Relaxed structures: In0.8125Al0.1875As0.375P0.625/InP on In0.375Al0.625As(001)

Each layer is strained to the substrate's lattice, and an alloy is one quasirandom cell.

Bulk In0.8125Al0.1875As0.375P0.625, strained in its (001) plane (3 Al, 6 As, 13 In and 10 P atoms), relaxed in r2SCAN+rVV10:
32
Lattice="8.235 0 0 0 8.235 0 0 0 11.8652" pbc="T T T"
In 8.158 0.007 0.73
In 8.16 4.109 0.734
In 4.201 4.155 0.678
In 4.202 8.202 0.678
As 2.076 0.01 2.172
As 2.069 4.108 2.198
P 6.173 4.207 2.316
P 6.163 8.147 2.296
In 6.152 2.046 3.712
In 2.032 6.191 3.738
Al 6.19 6.191 3.659
In 2.082 2.043 3.792
As 4.231 6.174 5.122
P 4.146 2.06 5.246
As 8.11 6.281 5.213
As 8.202 1.96 5.336
In 4.153 0.003 6.713
In 4.157 4.112 6.713
In 8.194 4.158 6.752
Al 8.194 8.199 6.763
P 1.97 -0.001 8.069
P 2.072 4.11 8.157
P 6.26 8.141 8.179
P 6.16 4.209 8.268
In 2.043 2.035 9.633
In 6.19 2.039 9.61
In 2.093 6.194 9.589
Al 6.147 6.193 9.57
P 4.237 6.191 10.982
As 8.126 6.175 11.009
P 4.14 2.05 11.096
P 8.211 2.058 11.122

A superlattice of the two layers (4 Al, 11 As, 44 In and 37 P atoms), relaxed in r2SCAN:
96
Lattice="8.235 0 0 0 8.235 0 0 0 35.6505" pbc="T T T"
In 8.171 4.124 0.744
In 4.183 8.218 0.728
In 8.17 8.229 0.73
In 4.18 4.137 0.778
As 2.06 0.027 2.212
As 2.041 4.093 2.26
P 6.194 4.21 2.345
P 6.175 8.142 2.303
In 6.165 2.041 3.723
Al 6.193 6.195 3.675
In 2.065 2.039 3.847
In 2.024 6.198 3.762
As 4.231 6.175 5.13
As 8.105 6.288 5.233
P 4.156 2.059 5.257
As 8.188 1.958 5.372
In 4.156 0.002 6.717
In 4.16 4.113 6.721
In 8.193 4.165 6.763
Al 8.192 8.197 6.782
P 1.97 8.233 8.068
P 2.072 4.11 8.161
P 6.26 8.14 8.183
P 6.161 4.209 8.275
In 2.036 2.032 9.629
In 6.194 2.035 9.607
In 2.087 6.197 9.587
Al 6.149 6.195 9.564
P 4.237 6.204 10.958
As 8.122 6.179 11.006
P 4.138 2.039 11.076
P 8.21 2.053 11.124
In 4.201 4.158 12.485
In 4.202 8.2 12.532
In 8.156 0.003 12.599
In 8.158 4.111 12.59
As 2.093 4.122 14.009
As 2.083 8.23 14.03
P 6.145 4.207 14.139
P 6.154 8.147 14.161
Al 6.164 6.172 15.495
In 2.121 2.064 15.593
In 6.124 2.065 15.553
In 2.061 6.17 15.589
As 4.24 6.173 17.011
As 8.106 6.172 16.995
P 4.134 2.06 17.114
As 8.229 2.06 17.079
In 4.147 0.012 18.594
In 4.146 4.105 18.6
In 8.21 4.139 18.625
In 8.211 8.211 18.62
P 6.171 0.003 20.119
P 2.067 4.133 20.065
P 6.171 4.114 20.124
P 2.068 8.22 20.061
In 2.059 2.058 21.541
In 6.178 2.058 21.599
In 2.069 6.177 21.57
In 6.169 6.177 21.593
P 0.016 2.058 23.053
P 4.104 2.059 23.054
P 0.008 6.177 23.053
P 4.113 6.176 23.071
In 0.005 0 24.536
In 4.115 0.004 24.543
In 0.005 4.118 24.536
In 4.115 4.113 24.544
P 2.058 0 26.022
P 6.179 0.001 26.019
P 2.058 4.118 26.024
P 6.18 4.117 26.021
In 2.058 2.058 27.5
In 6.179 2.058 27.505
In 2.058 6.177 27.502
In 6.179 6.177 27.507
P 0.005 2.057 28.985
P 4.114 2.057 28.982
P 0.006 6.179 28.99
P 4.113 6.178 28.985
In 0.011 0.004 30.474
In 4.107 0.002 30.468
In 0.012 4.114 30.465
In 4.106 4.116 30.462
P 6.173 0.001 31.933
P 6.175 4.118 31.921
P 2.062 0.011 31.976
P 2.06 4.108 31.966
In 6.169 2.065 33.4
In 2.058 6.172 33.442
In 6.176 6.172 33.401
In 2.064 2.064 33.481
P 4.157 2.073 34.937
P 8.195 2.064 34.915
P 4.136 6.164 34.901
P 8.217 6.172 34.9
